Relaxed point defects in SnMg3Li2P4 (P-42m)

Each is one defect in a periodic cell, named by the atoms that it adds and removes. Nearby atoms may have rearranged, and its site needn't be the most stable one. Unless it was free, the lattice is the bulk crystal's, which may come from another functional.

P in place of one Li atom (Li11Mg18P25Sn6, charge -2), loosely relaxed in r2SCAN:
60
Lattice="5.9331 -5.9331 5.974 5.9331 -5.9331 -5.974 5.9331 11.8661 0" pbc="T T T"
P 10.333 4.405 -4.604
P 7.468 1.4 -4.534
P 7.851 -3.663 -3.797
Mg 8.891 -5.907 -3.073
Mg 11.843 2.98 -3.057
Mg 8.883 -0.117 -3.003
Mg 6.073 2.975 -3.031
Mg 8.962 5.986 -3.042
Mg 5.805 -2.754 -2.819
P 13.315 -1.545 -1.511
P 10.381 1.445 -1.509
P 4.635 1.531 -1.546
P 7.486 4.512 -1.508
P 13.326 4.466 -1.508
P 10.436 -4.563 -1.427
P 4.434 -4.4 -1.415
P 7.384 -1.41 -1.333
Mg 8.905 -3.018 -0.054
Mg 14.819 -3.04 -0.051
Sn 11.851 -0.054 -0.069
Li 14.788 -0.045 -0.064
Li 6.01 2.992 -0.051
Li 11.873 2.96 -0.084
Mg 14.839 2.953 -0.052
Li 5.943 8.821 -0.111
Li 8.906 -5.96 0.015
Sn 11.891 -6.029 0.035
Sn 5.948 -5.913 -0.023
Li 11.873 -3.067 -0.018
Mg 2.965 -2.748 0.033
Li 8.88 0.018 0.018
Mg 3.095 2.876 -0.029
Mg 8.914 2.976 -0.047
Li 3 5.846 -0.01
Sn 5.988 5.953 -0.022
Li 8.913 6.019 -0.041
Li 5.968 -2.95 0.106
Sn 5.873 0.049 0.078
Li 12.114 -9.142 0.199
P 1.89 0.712 0.621
P 10.416 -1.525 1.425
P 13.324 1.429 1.362
P 4.545 4.469 1.398
P 10.376 4.458 1.398
P 7.436 7.471 1.416
P 10.325 -7.435 1.463
P 7.449 -4.499 1.467
P 7.453 1.51 1.484
P 4.57 -1.51 1.564
Mg 11.777 2.826 2.859
Mg 8.828 5.905 2.916
Mg 5.988 -3.027 3.034
Mg 8.862 -0.093 2.982
Mg 5.878 2.896 2.966
Mg 8.9 -5.92 3.145
P 13.286 4.218 4.262
P 10.294 7.372 4.413
P 10.366 1.401 4.467
P 7.446 -1.579 4.57
Sn 11.766 5.712 5.638

P in place of one Li atom (Li11Mg18P25Sn6, charge +1, atomic moments summing to 0.5 μB), loosely relaxed in r2SCAN:
60
Lattice="5.9331 -5.9331 5.974 5.9331 -5.9331 -5.974 5.9331 11.8661 0" pbc="T T T"
Li 8.889 0.043 -5.944
P 7.441 -4.529 -4.596
P 10.358 4.436 -4.489
Mg 8.975 -6.016 -3.018
Mg 11.884 -2.982 -2.966
Mg 8.907 0.013 -2.969
Mg 11.887 2.954 -2.995
Mg 8.887 5.953 -2.989
Mg 5.897 -2.865 -2.939
P 7.419 -7.413 -1.48
P 10.392 -4.474 -1.476
P 4.475 -4.438 -1.482
P 13.341 -1.487 -1.454
P 10.401 1.48 -1.469
P 16.292 1.475 -1.468
P 7.445 -1.485 -1.443
P 4.463 1.412 -1.358
P 7.401 4.461 -1.447
P 2.855 0.41 -0.186
Li 11.828 -8.913 -0.025
Li 8.904 -5.948 -0.037
Sn 11.853 -5.925 0.008
Li 5.961 -3.013 0.02
Mg 8.918 -2.99 -0.001
Li 11.853 -2.97 -0.012
Mg 14.801 -2.968 0.032
Mg 2.984 -2.894 -0.004
Li 8.939 0.015 0
Sn 11.864 -0.004 -0.015
Li 14.785 -0.007 0.005
Mg 8.921 2.973 -0.019
Li 11.867 2.971 -0.019
Mg 14.806 2.958 0.007
Mg 2.977 3.129 0.031
Sn 5.94 5.948 0.002
Sn 11.874 5.922 -0.026
Li 8.907 5.964 -0.012
Li 5.91 8.861 0.008
Sn 6.027 -0.079 0.129
Li 5.991 2.97 0.064
P 7.445 -4.501 1.438
P 10.379 4.473 1.43
P 7.428 7.424 1.438
P 10.39 -7.422 1.451
P 13.3 -4.459 1.505
P 4.556 -1.57 1.528
P 10.378 -1.475 1.451
P 7.464 1.491 1.488
P 13.315 1.471 1.46
P 4.492 4.478 1.49
Mg 11.901 -2.847 2.95
Mg 11.753 2.898 2.943
Mg 8.822 -6.017 2.956
Mg 6.017 -3.054 3.011
Mg 8.908 -0.014 3.005
Mg 8.877 5.924 2.967
P 7.403 -1.467 4.539
P 10.35 1.461 4.547
P 13.254 4.372 4.456
Sn 11.746 5.846 5.9

P in place of one Li atom (Li11Mg18P25Sn6, charge -1, atomic moments summing to 0.4 μB), loosely relaxed in r2SCAN:
60
Lattice="5.9331 -5.9331 5.974 5.9331 -5.9331 -5.974 5.9331 11.8661 0" pbc="T T T"
P 10.383 4.442 -4.622
P 7.459 1.417 -4.518
P 7.805 -3.711 -3.796
Mg 11.858 2.979 -3.061
Mg 8.956 5.976 -3.051
Mg 9.015 -5.97 -3.009
Mg 8.897 -0.076 -2.987
Mg 6.027 2.973 -3.023
Mg 5.754 -2.701 -2.806
P 7.403 -7.394 -1.514
P 13.327 -1.534 -1.502
P 4.58 1.493 -1.539
P 10.386 1.461 -1.506
P 7.471 4.489 -1.511
P 10.448 -4.534 -1.416
P 4.448 -4.42 -1.436
P 7.388 -1.415 -1.347
Sn 11.855 -0.042 -0.069
Li 14.796 -0.028 -0.069
Mg 3.122 2.918 -0.054
Li 11.871 2.963 -0.081
Mg 14.822 2.952 -0.06
Li 5.947 8.823 -0.106
Li 8.904 -5.951 0.01
Sn 11.897 -6.006 0.04
Sn 5.951 -5.922 -0.018
Mg 8.912 -3.001 -0.023
Li 11.883 -3.034 -0.008
Mg 14.83 -3.019 -0.035
Mg 2.969 -2.81 0.015
Li 8.882 0.021 0.02
Li 6.012 2.972 -0.048
Mg 8.911 2.969 -0.039
Li 2.993 5.875 -0.001
Sn 5.971 5.938 -0.041
Li 8.912 5.992 -0.048
Li 5.976 -2.974 0.089
Sn 5.868 0.029 0.078
Li 12.02 -9.112 0.198
P 1.902 0.702 0.716
P 10.33 -7.433 1.434
P 10.412 -1.508 1.431
P 13.328 1.432 1.365
P 4.531 4.46 1.42
P 10.379 4.454 1.401
P 7.419 7.443 1.405
P 7.453 -4.503 1.467
P 4.563 -1.545 1.54
P 7.438 1.493 1.481
Mg 11.78 2.823 2.863
Mg 8.828 5.899 2.909
Mg 5.998 -3.023 3.017
Mg 8.863 -0.085 2.984
Mg 5.91 2.91 2.974
Mg 8.904 -5.957 3.088
P 13.301 4.223 4.269
P 10.301 7.393 4.394
P 10.355 1.407 4.474
P 7.439 -1.576 4.579
Sn 11.761 5.726 5.577

P in place of one Mg atom (Li12Mg17P25Sn6, charge +1), relaxed in r2SCAN:
60
Lattice="5.9331 -5.9331 5.974 5.9331 -5.9331 -5.974 5.9331 11.8661 0" pbc="T T T"
P 7.368 -4.501 -4.603
P 10.335 4.398 -4.51
Mg 8.9 -5.947 -2.994
Mg 5.927 -2.962 -2.993
Mg 8.905 0.016 -2.993
Mg 11.868 2.966 -3
Mg 8.902 5.931 -3.003
P 7.411 -7.406 -1.478
P 4.47 -4.454 -1.489
P 10.457 -4.529 -1.468
P 13.332 -1.478 -1.487
P 7.345 -1.403 -1.469
P 10.39 1.475 -1.476
P 16.305 1.467 -1.46
P 7.426 4.465 -1.461
P 7.398 10.382 -1.467
P 4.284 1.652 -1.36
Mg 8.9 -2.966 -0.058
Li 11.79 -8.954 0.009
Li 8.909 -5.948 -0.013
Mg 2.986 -2.965 -0.031
Li 5.926 -2.953 -0.016
Li 11.875 -2.981 -0.013
Mg 14.813 -2.968 -0.026
Li 2.916 -0.068 0.007
Sn 17.73 -0.065 -0.008
Li 8.891 0.016 -0.012
Sn 11.867 0.003 -0.03
Li 14.806 -0.008 -0.002
Li 6.003 3.017 0.015
Mg 8.925 2.974 -0.004
Li 11.866 2.967 -0.015
Mg 14.806 2.961 -0.004
Li 8.927 5.942 -0.003
Sn 11.866 5.93 -0.032
Li 3.022 5.993 0.008
Sn 6.003 5.996 -0.005
Li 5.933 8.899 0.008
Sn 11.897 -5.976 0.094
Sn 5.902 0.042 0.091
P 2.958 2.966 0.11
P 7.417 -4.445 1.402
P 10.383 -1.487 1.403
P 13.329 1.465 1.449
P 4.503 4.504 1.376
P 10.403 4.468 1.449
P 10.363 -7.408 1.495
P 13.333 -4.447 1.487
P 4.466 -1.488 1.482
P 7.436 1.474 1.495
P 7.466 7.468 1.46
Mg 8.803 -5.897 2.991
Mg 5.955 -3.064 2.989
Mg 11.84 -2.87 2.992
Mg 8.995 -0.036 2.992
Mg 5.941 2.965 2.982
Mg 11.865 2.966 2.969
Mg 8.895 5.936 2.971
P 10.401 1.484 4.51
P 7.576 -1.653 4.614

Li in place of one P atom (Li13Mg18P23Sn6, charge +4), loosely relaxed in r2SCAN:
60
Lattice="5.9331 -5.9331 5.974 5.9331 -5.9331 -5.974 5.9331 11.8661 0" pbc="T T T"
Li 8.921 0.095 -5.925
P 10.535 4.602 -4.603
P 7.449 1.529 -4.451
Li 5.932 -5.927 -2.979
Mg 8.944 0.02 -2.99
Mg 11.926 2.835 -3.036
Mg 8.757 5.978 -3.037
Mg 9.478 -6.3 -2.692
Mg 5.547 -2.394 -2.691
P 7.401 -7.317 -1.546
P 4.535 -4.472 -1.543
P 10.408 1.501 -1.492
P 7.424 4.451 -1.493
P 10.453 -4.402 -1.444
P 13.374 -1.456 -1.435
P 7.449 -1.426 -1.447
P 4.465 1.422 -1.435
Mg 3.213 3.208 -0.271
Li 11.734 -8.784 -0.115
Li 3.073 -0.137 -0.116
Li 11.823 2.991 -0.057
Sn 5.945 5.92 -0.053
Li 8.914 5.879 -0.058
Li 8.895 -5.791 -0.008
Sn 11.933 -5.824 0.048
Li 6.067 -2.977 -0.006
Mg 8.96 -2.901 -0.011
Li 11.92 -2.908 0.033
Mg 14.843 -2.935 0.018
Sn 11.856 0.018 -0.033
Sn 6.032 0.054 0.05
Li 8.946 0.056 0.02
Li 14.759 0.086 -0.026
Li 6.033 2.978 0.034
Mg 8.921 2.973 -0.041
Mg 14.753 3.012 -0.025
Li 5.999 8.824 -0.025
Mg 8.932 8.815 -0.028
Sn 5.965 -5.899 0.106
P 10.352 -7.348 1.346
P 4.506 -1.52 1.35
P 13.324 1.524 1.401
P 4.488 4.47 1.446
P 10.399 4.472 1.449
P 7.443 7.384 1.389
P 7.466 -4.398 1.451
P 10.408 -1.439 1.462
P 7.465 1.517 1.495
Mg 8.915 -5.859 2.912
Mg 6.014 -2.94 2.915
Mg 11.792 2.87 2.912
Mg 8.808 5.881 2.913
Mg 11.854 -2.934 2.987
Mg 8.936 0.021 2.995
Mg 5.987 3.014 2.99
P 7.489 -7.456 4.387
P 4.413 -4.363 4.388
P 7.367 -1.46 4.541
P 10.384 1.504 4.54
Sn 11.634 5.705 5.394

Li in place of one P atom (Li13Mg18P23Sn6, charge +3, atomic moments summing to 0.4 μB), relaxed in r2SCAN:
60
Lattice="5.9331 -5.9331 5.974 5.9331 -5.9331 -5.974 5.9331 11.8661 0" pbc="T T T"
Li 8.918 0.085 -5.946
P 10.487 4.554 -4.559
P 7.441 1.518 -4.469
Mg 11.896 2.856 -3.051
Mg 8.779 5.95 -3.051
Li 5.942 -5.918 -3.045
Mg 8.941 0.02 -2.997
Mg 9.445 -6.288 -2.714
Mg 5.564 -2.429 -2.715
P 7.398 -7.318 -1.554
P 4.535 -4.474 -1.55
P 13.377 -1.457 -1.451
P 10.412 1.491 -1.491
P 7.411 4.457 -1.493
P 10.451 -4.411 -1.447
P 7.444 -1.429 -1.448
P 4.458 1.426 -1.444
Mg 3.161 3.162 -0.233
Li 11.76 -8.851 -0.09
Li 3.006 -0.107 -0.087
Mg 8.918 2.976 -0.055
Li 11.837 2.987 -0.057
Mg 14.783 2.987 -0.079
Sn 5.94 5.94 -0.053
Li 8.909 5.894 -0.059
Mg 8.906 8.844 -0.081
Li 8.893 -5.808 -0.001
Sn 11.924 -5.85 0.039
Li 6.051 -2.979 0.001
Mg 8.954 -2.91 -0.01
Li 11.923 -2.915 0.019
Mg 14.853 -2.931 0.011
Sn 6.009 0.049 0.041
Sn 11.879 0.019 -0.032
Li 8.947 0.052 0.012
Li 14.835 0.055 -0.047
Li 6.012 2.982 0.019
Li 5.971 8.898 -0.046
Sn 5.965 -5.899 0.088
P 10.345 -7.359 1.345
P 4.495 -1.527 1.349
P 13.34 1.527 1.396
P 4.479 4.469 1.441
P 10.399 4.471 1.424
P 7.443 7.398 1.383
P 7.462 -4.404 1.452
P 10.413 -1.441 1.453
P 7.457 1.513 1.481
Mg 8.886 -5.898 2.938
Mg 5.974 -2.971 2.94
Mg 11.819 2.924 2.927
Mg 8.861 5.905 2.927
Mg 11.85 -2.94 2.983
Mg 8.933 0.016 2.989
Mg 5.983 3.015 2.983
P 7.445 -7.444 4.405
P 4.425 -4.408 4.407
P 7.368 -1.466 4.528
P 10.384 1.507 4.521
Sn 11.861 5.931 5.713

Li in place of one Sn atom (Li13Mg18P24Sn5, charge -3), relaxed in r2SCAN:
60
Lattice="5.9331 -5.9331 5.974 5.9331 -5.9331 -5.974 5.9331 11.8661 0" pbc="T T T"
Li 5.937 -5.936 -5.956
P 7.44 -4.424 -4.468
P 10.366 4.423 -4.468
Mg 8.849 -5.871 -3.024
Mg 6.001 -3.014 -3.022
Mg 11.878 -2.959 -2.978
Mg 8.903 0 -2.977
Mg 5.929 2.958 -2.978
Mg 11.806 3.013 -3.021
Mg 8.957 5.87 -3.024
P 4.466 -4.457 -1.457
P 13.376 -1.509 -1.453
P 4.43 1.509 -1.453
P 7.39 4.481 -1.451
P 13.339 4.457 -1.457
P 10.417 -4.482 -1.45
P 7.397 -1.451 -1.441
P 10.408 1.451 -1.438
Mg 2.941 -2.92 -0.106
Mg 14.864 2.921 -0.105
Li 11.873 -9.13 -0.008
Li 8.901 -5.968 0.005
Sn 11.867 -6.01 0.003
Sn 5.936 -5.933 -0.019
Li 5.913 -2.961 0.005
Mg 8.897 -2.983 -0.017
Li 11.887 -3.008 -0.006
Li 2.744 0.012 -0.008
Sn 5.883 0.021 -0.002
Li 8.903 0 0.007
Sn 11.922 -0.022 -0.001
Li 15.061 -0.013 -0.007
Li 5.919 3.007 -0.006
Mg 8.908 2.983 -0.016
Li 11.894 2.96 0.006
Sn 5.938 6.009 0.002
Li 8.905 5.967 0.004
Li 5.936 9.13 -0.005
Mg 14.861 -2.954 0.119
Mg 2.945 2.953 0.12
P 10.384 -7.446 1.447
P 7.415 -4.455 1.443
P 4.445 -1.459 1.439
P 10.397 -1.49 1.449
P 7.41 1.488 1.449
P 13.362 1.459 1.441
P 10.391 4.455 1.444
P 7.42 7.446 1.444
P 13.32 -4.502 1.468
P 4.487 4.501 1.468
Mg 8.858 -6.015 3.008
Mg 5.848 -3.011 3.004
Mg 8.902 -0.001 2.996
Mg 11.958 3.012 3.006
Mg 8.946 6.016 3.007
P 7.424 -7.417 4.474
P 4.446 -4.446 4.471
P 7.434 -1.508 4.511
P 10.372 1.507 4.51
Li 8.903 0 5.956

Li in place of one Sn atom (Li13Mg18P24Sn5, charge -2, atomic moments summing to 0.5 μB), loosely relaxed in r2SCAN:
60
Lattice="5.9331 -5.9331 5.974 5.9331 -5.9331 -5.974 5.9331 11.8661 0" pbc="T T T"
Li 5.944 -5.936 -5.931
P 7.432 -4.437 -4.471
P 10.357 4.434 -4.468
Mg 8.867 -5.869 -3.013
Mg 5.993 -3.014 -3.011
Mg 8.903 -0.002 -2.979
Mg 5.929 2.961 -2.98
Mg 11.826 3.016 -3.011
Mg 8.932 5.88 -3.007
P 7.418 -7.41 -1.455
P 4.464 -4.459 -1.454
P 13.365 -1.5 -1.458
P 4.437 1.499 -1.452
P 10.419 -4.477 -1.448
P 7.4 -1.457 -1.445
P 10.406 1.46 -1.449
P 7.39 4.476 -1.447
Mg 2.946 -2.924 -0.081
Mg 14.856 2.927 -0.055
Li 11.872 -9.105 -0.008
Li 8.91 -5.96 0.003
Sn 11.875 -5.99 -0.002
Sn 5.938 -5.935 -0.01
Li 5.919 -2.963 0.001
Mg 8.902 -2.977 -0.016
Li 11.883 -2.998 -0.002
Li 2.773 0.016 -0.008
Sn 5.897 0.016 -0.002
Li 8.903 0 0.004
Sn 11.907 -0.017 -0.006
Li 15.018 -0.014 -0.009
Li 5.923 2.996 -0.002
Mg 8.904 2.977 -0.014
Li 11.888 2.961 0.001
Sn 5.933 5.991 0.002
Li 8.901 5.961 0.002
Li 5.928 9.108 -0.005
Mg 14.85 -2.952 0.078
Mg 2.953 2.949 0.098
P 10.399 -7.446 1.446
P 7.422 -4.46 1.444
P 4.44 -1.463 1.444
P 13.358 1.456 1.444
P 10.389 4.453 1.445
P 7.416 7.453 1.441
P 13.332 -4.489 1.467
P 10.398 -1.484 1.45
P 7.41 1.482 1.453
P 4.481 4.493 1.467
Mg 8.884 -5.996 2.998
Mg 5.89 -3.009 2.991
Mg 8.903 -0.001 2.992
Mg 5.942 2.969 2.991
Mg 11.933 3.004 2.996
Mg 8.919 5.981 2.988
P 7.403 -7.39 4.468
P 7.431 -1.507 4.514
P 10.378 1.503 4.512
P 10.38 7.402 4.459
Li 8.904 0 5.961

Mg in place of one P atom (Li12Mg19P23Sn6, charge +1), relaxed in r2SCAN:
60
Lattice="5.9331 -5.9331 5.974 5.9331 -5.9331 -5.974 5.9331 11.8661 0" pbc="T T T"
Li 8.926 -0.035 -5.928
P 10.441 -1.432 -4.451
P 10.495 4.553 -4.546
P 7.408 1.48 -4.437
Mg 6.15 -5.715 -3.299
Mg 11.891 2.86 -3.065
Mg 8.772 5.919 -3.071
Mg 9.207 -5.78 -2.998
Mg 6.07 -2.655 -2.986
Mg 8.95 0.047 -2.961
P 7.412 -7.27 -1.586
P 4.581 -4.462 -1.593
P 10.43 1.502 -1.467
P 7.383 4.449 -1.493
P 10.509 -4.407 -1.401
P 13.414 -1.479 -1.418
P 7.455 -1.359 -1.393
P 4.325 1.514 -1.338
Li 11.735 -8.959 -0.093
Mg 8.887 -8.872 -0.144
Mg 2.988 -2.977 -0.138
Li 2.901 -0.127 -0.09
Li 14.923 0.05 -0.087
Li 11.838 3.001 -0.064
Li 8.908 5.891 -0.079
Li 5.968 8.966 -0.092
Li 8.949 -5.85 -0.036
Sn 11.933 -5.938 0.026
Li 6.014 -2.917 -0.026
Mg 8.957 -2.91 -0.013
Sn 11.902 0.003 -0.028
Sn 5.924 0.076 0.021
Li 5.886 3.011 0.038
Mg 8.882 2.968 -0.041
Sn 5.92 5.956 -0.041
Sn 5.965 -5.892 0.077
Mg 14.854 -2.964 0.1
Li 11.934 -2.948 0.055
Li 8.935 0.058 0.054
Mg 2.889 2.888 0.377
P 10.39 -7.426 1.389
P 7.46 -4.406 1.447
P 4.446 -1.474 1.393
P 13.361 1.528 1.362
P 10.385 4.464 1.402
P 7.456 7.424 1.354
P 10.418 -1.439 1.465
P 7.43 1.496 1.494
Mg 11.822 2.895 2.91
Mg 8.845 5.921 2.909
Mg 8.923 -5.942 2.959
Mg 11.783 -2.983 3.027
Mg 5.938 -2.926 2.96
Mg 8.885 -0.046 3.034
Mg 6.013 3.02 3.02
P 13.364 4.344 4.308
P 10.285 7.458 4.302
P 10.34 1.495 4.527
P 7.446 -1.592 4.641
Sn 6.055 -5.806 5.638

Mg in place of one P atom (Li12Mg19P23Sn6, charge +3), relaxed in r2SCAN:
60
Lattice="5.9331 -5.9331 5.974 5.9331 -5.9331 -5.974 5.9331 11.8661 0" pbc="T T T"
Li 8.914 0.075 -5.953
P 7.433 1.504 -4.471
P 10.447 4.513 -4.533
Mg 5.989 -5.871 -3.143
Mg 11.861 2.785 -3.074
Mg 8.705 5.915 -3.074
Mg 8.935 0.013 -3.002
Mg 9.502 -6.297 -2.721
Mg 5.552 -2.374 -2.722
P 7.391 -7.297 -1.577
P 4.556 -4.484 -1.57
P 10.456 -4.412 -1.452
P 13.386 -1.458 -1.456
P 10.406 1.473 -1.485
P 7.389 4.451 -1.49
P 7.442 -1.428 -1.449
P 4.453 1.424 -1.44
Mg 3.131 3.135 -0.206
Li 14.894 0.033 -0.067
Mg 8.904 2.967 -0.069
Li 11.823 2.98 -0.064
Mg 14.815 2.959 -0.118
Sn 5.926 5.95 -0.056
Li 8.9 5.882 -0.069
Mg 8.881 8.878 -0.119
Li 5.951 8.954 -0.068
Li 11.783 -8.877 -0.049
Sn 11.92 -5.862 0.04
Li 8.901 -5.79 0.002
Li 6.069 -2.973 0.004
Mg 8.963 -2.906 -0.022
Li 11.925 -2.921 0.016
Mg 14.838 -2.949 0.012
Li 2.981 -0.085 -0.047
Sn 6.002 0.05 0.043
Li 8.945 0.047 0.016
Sn 11.891 0.009 -0.034
Li 5.993 2.983 0.02
Sn 5.968 -5.897 0.15
P 10.313 -7.357 1.333
P 4.502 -1.556 1.338
P 10.415 -1.444 1.449
P 13.342 1.544 1.373
P 4.471 4.468 1.44
P 10.386 4.46 1.418
P 7.457 7.399 1.358
P 7.475 -4.393 1.459
P 7.453 1.512 1.478
Mg 11.844 2.95 2.943
Mg 8.884 5.931 2.94
Mg 8.868 -5.91 2.964
Mg 5.964 -2.99 2.965
Mg 11.837 -2.958 2.983
Mg 8.93 0.014 2.99
Mg 5.988 3.023 2.979
P 4.452 -4.44 4.42
P 13.346 4.449 4.42
P 7.366 -1.467 4.526
P 10.38 1.513 4.514
Sn 6.064 -5.797 5.866

Mg in place of one P atom (Li12Mg19P23Sn6, charge +5), loosely relaxed in r2SCAN:
60
Lattice="5.9331 -5.9331 5.974 5.9331 -5.9331 -5.974 5.9331 11.8661 0" pbc="T T T"
Li 8.921 0.09 -5.912
P 10.543 4.611 -4.631
P 7.452 1.523 -4.441
Mg 8.943 0.006 -2.992
Mg 11.925 2.724 -3.04
Mg 11.838 5.911 -2.971
Mg 8.647 5.977 -3.041
Mg 9.565 -6.305 -2.682
Mg 5.541 -2.308 -2.68
P 7.402 -7.303 -1.546
P 4.547 -4.472 -1.542
P 10.396 1.49 -1.485
P 7.414 4.439 -1.486
P 10.457 -4.391 -1.436
P 13.374 -1.455 -1.429
P 7.458 -1.423 -1.436
P 4.475 1.415 -1.439
Mg 3.214 3.21 -0.292
Li 11.761 -8.78 -0.108
Li 3.076 -0.111 -0.106
Li 11.799 2.985 -0.062
Sn 5.932 5.909 -0.057
Li 8.91 5.853 -0.063
Li 8.904 -5.757 -0.006
Sn 11.942 -5.813 0.045
Li 6.097 -2.969 -0.005
Mg 14.817 -2.961 0.005
Mg 8.975 -2.885 -0.008
Li 11.917 -2.906 0.047
Sn 11.845 0.006 -0.033
Li 8.942 0.054 0.033
Li 14.754 0.095 -0.039
Li 6.025 2.971 0.045
Mg 8.907 2.961 -0.041
Mg 14.776 3.001 -0.016
Li 6.008 8.82 -0.036
Mg 8.919 8.837 -0.018
Sn 6.044 0.064 0.054
Sn 5.968 -5.897 0.213
P 10.346 -7.34 1.328
P 4.513 -1.529 1.334
P 13.315 1.539 1.375
P 4.483 4.464 1.44
P 7.455 7.372 1.362
P 7.484 -4.381 1.47
P 10.41 -1.434 1.478
P 7.463 1.523 1.505
P 10.385 4.456 1.469
Mg 8.934 -5.851 2.91
Mg 6.024 -2.921 2.912
Mg 11.788 2.846 2.911
Mg 8.782 5.875 2.91
Mg 11.854 -2.945 2.988
Mg 8.931 0.032 2.999
Mg 5.981 3.019 2.991
P 7.502 -7.463 4.36
P 4.405 -4.349 4.359
P 7.363 -1.449 4.533
P 10.385 1.509 4.546
Sn 11.655 5.725 5.316

Mg in place of one P atom (Li12Mg19P23Sn6, charge -1), relaxed in r2SCAN:
60
Lattice="5.9331 -5.9331 5.974 5.9331 -5.9331 -5.974 5.9331 11.8661 0" pbc="T T T"
Li 8.91 -0.083 -5.918
P 10.482 4.552 -4.506
P 10.407 -1.491 -4.437
P 7.429 1.49 -4.429
Mg 6.16 -5.591 -3.307
Mg 9.209 -5.783 -3.111
Mg 5.961 -2.697 -3.054
Mg 8.94 0.025 -2.961
Mg 11.876 2.9 -3.044
Mg 8.788 5.943 -3.034
Mg 5.843 2.925 -2.94
P 7.403 -7.256 -1.659
P 4.523 -4.487 -1.516
P 10.411 1.492 -1.451
P 7.365 4.44 -1.477
P 10.495 -4.426 -1.445
P 13.414 -1.485 -1.413
P 7.417 -1.399 -1.447
P 4.323 1.509 -1.333
Mg 8.87 -8.852 -0.189
Li 8.904 -5.841 -0.066
Mg 8.939 -2.93 -0.054
Li 2.957 -0.195 -0.077
Li 14.961 0.051 -0.053
Mg 8.922 8.855 -0.086
Li 5.97 8.971 -0.068
Li 11.69 -8.955 0.019
Sn 11.899 -5.946 0.043
Li 5.998 -2.964 -0.033
Li 11.927 -2.974 0.043
Sn 5.921 0.04 0.007
Li 8.909 0.027 0.042
Sn 11.896 -0.005 -0.017
Li 5.84 2.983 0.044
Mg 8.858 2.953 -0.012
Li 11.819 3.014 -0.046
Sn 5.897 5.944 0.001
Li 8.891 5.88 -0.02
Sn 5.945 -5.918 0.132
Mg 14.869 -2.961 0.113
Mg 2.806 2.738 0.519
P 13.362 1.524 1.346
P 10.281 -7.364 1.392
P 4.513 -1.541 1.4
P 7.435 7.42 1.41
P 7.473 -4.382 1.467
P 10.393 -1.464 1.456
P 7.417 1.469 1.493
P 10.34 4.412 1.468
Mg 11.843 2.885 2.93
Mg 8.87 5.939 2.949
Mg 8.889 -5.921 2.971
Mg 5.969 -2.944 2.991
Mg 6.008 3.001 3.016
Mg 8.857 -0.08 3.053
P 13.392 4.308 4.324
P 10.343 7.441 4.355
P 10.33 1.485 4.521
P 7.45 -1.635 4.694
Sn 6.15 -5.78 5.783

Mg in place of one P atom (Li12Mg19P23Sn6, charge -3), loosely relaxed in r2SCAN:
60
Lattice="5.9331 -5.9331 5.974 5.9331 -5.9331 -5.974 5.9331 11.8661 0" pbc="T T T"
P 7.479 1.41 -4.523
P 10.308 4.417 -4.391
Sn 7.679 -4.216 -4.19
Mg 11.862 5.922 -3.188
Mg 11.734 2.754 -3.14
Mg 9.119 -6.147 -2.962
Mg 8.856 -0.151 -3.031
Mg 5.968 2.909 -3.027
Mg 8.713 5.808 -3.016
Mg 5.739 -2.773 -2.95
P 10.459 -4.578 -1.464
P 13.366 -1.585 -1.454
P 10.358 1.339 -1.476
P 4.497 1.44 -1.545
P 13.217 4.385 -1.492
P 10.359 7.278 -1.453
P 7.316 -1.466 -1.436
P 7.333 4.434 -1.44
Mg 8.877 -3.046 -0.17
Mg 14.815 2.861 -0.167
Mg 3.01 2.983 -0.2
Li 8.863 -5.957 -0.057
Li 2.777 -0.076 -0.051
Mg 8.872 2.913 -0.08
Mg 8.741 8.872 -0.116
Li 11.84 -9.163 -0.024
Sn 11.923 -6.03 0
Li 11.931 -3.097 -0.027
Li 5.924 -3.041 -0.038
Mg 14.971 -3.003 0.037
Li 8.849 -0.055 -0.018
Sn 11.889 -0.106 -0.031
Sn 5.885 0.007 0.031
Li 15.01 -0.013 0.026
Li 11.811 2.857 -0.011
Li 5.909 2.97 -0.033
Li 8.852 5.857 0.025
Sn 5.91 6.033 0.007
Sn 11.833 5.853 0.118
P 10.3 -7.435 1.324
P 7.423 -4.478 1.401
P 4.469 -1.609 1.359
P 10.367 -1.586 1.385
P 13.307 1.425 1.398
P 4.456 4.444 1.373
P 7.402 1.485 1.451
P 10.351 4.335 1.462
P 7.468 7.345 1.468
Mg 8.897 -6.007 2.939
Mg 8.904 -0.049 2.937
Mg 5.845 -3.089 2.97
Mg 5.883 2.937 2.953
Mg 8.915 5.905 3.015
Mg 11.94 2.945 3.082
P 7.526 -7.469 4.339
P 7.389 -1.519 4.391
P 10.352 1.432 4.436
P 10.356 7.348 4.443
Li 11.786 5.602 5.667
Li 8.906 -0.03 5.89
